Relaxed surfaces of BeCaO2 (I-42d)

Miller indices refer to the conventional cell with roughly a = 5.0 Å, c = 6.6 Å. A slab's termination, or an adsorbate's site, needn't be the most stable one. Unless it was free, the lattice is the bulk crystal's, which may come from another functional.

A (110) slab with Cl added as an adsorbate (Be12Ca12ClO24, net moment 1 μB), relaxed in r2SCAN with the first 32 atoms held:
49
Lattice="4.2992 4.7585 0 -5.2668 4.7585 0 0 0 24.6061" pbc="T T F"
O -2.85 3.911 6.326
O 1.933 3.911 6.326
Ca -0.625 4.468 6.418
Ca -1.109 9.226 6.418
O -1.095 1.851 7.028
Be -2.5 2.568 6.995
Be 2.283 2.568 6.995
O -1.579 6.61 7.028
O 1.337 2.144 8.144
O 0.853 6.902 8.144
Be -0.261 2.346 8.409
Ca -2.904 4.881 8.394
Ca 1.879 4.881 8.394
Be -0.745 7.104 8.409
O -0.801 3.922 8.684
O -1.284 8.68 8.684
O -0.554 1.539 9.814
O -1.038 6.297 9.814
Be -0.538 4.769 10.15
Be 4.245 4.769 10.15
Ca -2.583 2.487 10.219
Ca 2.2 2.487 10.219
O -3.771 4.378 10.559
O 1.012 4.378 10.559
O -1.379 4.378 11.547
O 3.404 4.378 11.547
Ca -0.192 2.487 11.887
Ca -0.676 7.245 11.887
Be -2.929 4.769 11.956
Be 1.854 4.769 11.956
O -3.429 6.297 12.292
O 1.354 6.297 12.292
O -3.4 3.935 13.438
O 1.629 3.877 13.35
Be -2.613 2.438 13.63
Be -3.167 7.069 13.688
Ca 3.907 4.857 13.849
O -1.069 2.326 13.931
Ca -0.259 4.938 13.922
O -1.581 6.852 14.002
O 1.225 1.759 15.022
O 0.788 6.977 14.99
Be -0.091 2.602 15.089
Be -0.723 7.395 15.137
O -0.19 3.888 15.879
Ca -3.188 4.53 15.914
O -1.146 8.638 15.88
Ca 1.948 3.414 16.559
Cl -2.709 6.073 18.056

A (110) slab with Cl added as an adsorbate (Be12Ca12ClO24, net moment 1 μB), relaxed in r2SCAN with the first 32 atoms held:
49
Lattice="4.2992 4.7585 0 -5.2668 4.7585 0 0 0 24.6061" pbc="T T F"
O -2.85 3.911 6.326
O 1.933 3.911 6.326
Ca -0.625 4.468 6.418
Ca -1.109 9.226 6.418
O -1.095 1.851 7.028
Be -2.5 2.568 6.995
Be 2.283 2.568 6.995
O -1.579 6.61 7.028
O 1.337 2.144 8.144
O 0.853 6.902 8.144
Be -0.261 2.346 8.409
Ca -2.904 4.881 8.394
Ca 1.879 4.881 8.394
Be -0.745 7.104 8.409
O -0.801 3.922 8.684
O -1.284 8.68 8.684
O -0.554 1.539 9.814
O -1.038 6.297 9.814
Be -0.538 4.769 10.15
Be 4.245 4.769 10.15
Ca -2.583 2.487 10.219
Ca 2.2 2.487 10.219
O -3.771 4.378 10.559
O 1.012 4.378 10.559
O -1.379 4.378 11.547
O 3.404 4.378 11.547
Ca -0.192 2.487 11.887
Ca -0.676 7.245 11.887
Be -2.929 4.769 11.956
Be 1.854 4.769 11.956
O -3.429 6.297 12.292
O 1.354 6.297 12.292
O -3.18 3.923 13.41
O 1.553 3.9 13.445
Ca 0.017 0.14 13.675
Ca -0.518 4.876 13.727
Be -3.138 7.083 13.71
Be 1.627 7.142 13.688
O -1.553 6.902 13.909
O -1.059 2.183 14.057
O 1.325 1.654 15.008
O 0.728 6.668 15.034
Be 0.061 2.514 15.117
Be -0.687 7.343 15.077
O -1.043 8.681 15.743
O -0.078 3.94 15.802
Ca -3.158 4.353 15.821
Ca 2.027 4.965 15.85
Cl -1.436 2.531 17.389

A (110) slab with Cl added as an adsorbate (Be12Ca12ClO24, net moment 1 μB), relaxed in HSE06+D4 with the first 32 atoms held:
49
Lattice="4.2992 4.7585 0 -5.2668 4.7585 0 0 0 24.6061" pbc="T T F"
O -2.85 3.911 6.326
O 1.933 3.911 6.326
Ca -0.625 4.468 6.418
Ca -1.109 9.226 6.418
O -1.095 1.851 7.028
Be -2.5 2.568 6.995
Be 2.283 2.568 6.995
O -1.579 6.61 7.028
O 1.337 2.144 8.144
O 0.853 6.902 8.144
Be -0.261 2.346 8.409
Ca -2.904 4.881 8.394
Ca 1.879 4.881 8.394
Be -0.745 7.104 8.409
O -0.801 3.922 8.684
O -1.284 8.68 8.684
O -0.554 1.539 9.814
O -1.038 6.297 9.814
Be -0.538 4.769 10.15
Be 4.245 4.769 10.15
Ca -2.583 2.487 10.219
Ca 2.2 2.487 10.219
O -3.771 4.378 10.559
O 1.012 4.378 10.559
O -1.379 4.378 11.547
O 3.404 4.378 11.547
Ca -0.192 2.487 11.887
Ca -0.676 7.245 11.887
Be -2.929 4.769 11.956
Be 1.854 4.769 11.956
O -3.429 6.297 12.292
O 1.354 6.297 12.292
O -3.146 3.89 13.353
O 1.367 3.887 13.456
Be 2.182 2.446 13.593
Be 1.615 7.077 13.664
Ca -0.89 4.871 13.818
Ca -5.036 4.942 13.897
O -1.556 7.084 13.916
O -1.097 2.084 13.992
O 1.275 2.269 14.976
O 0.737 6.53 14.997
Be -0.253 2.666 15.103
Be -0.573 7.376 15.06
O -0.674 3.903 15.845
O -0.66 8.66 15.842
Ca 1.565 4.574 15.895
Ca -2.84 3.435 16.503
Cl 2.098 6.109 18.012
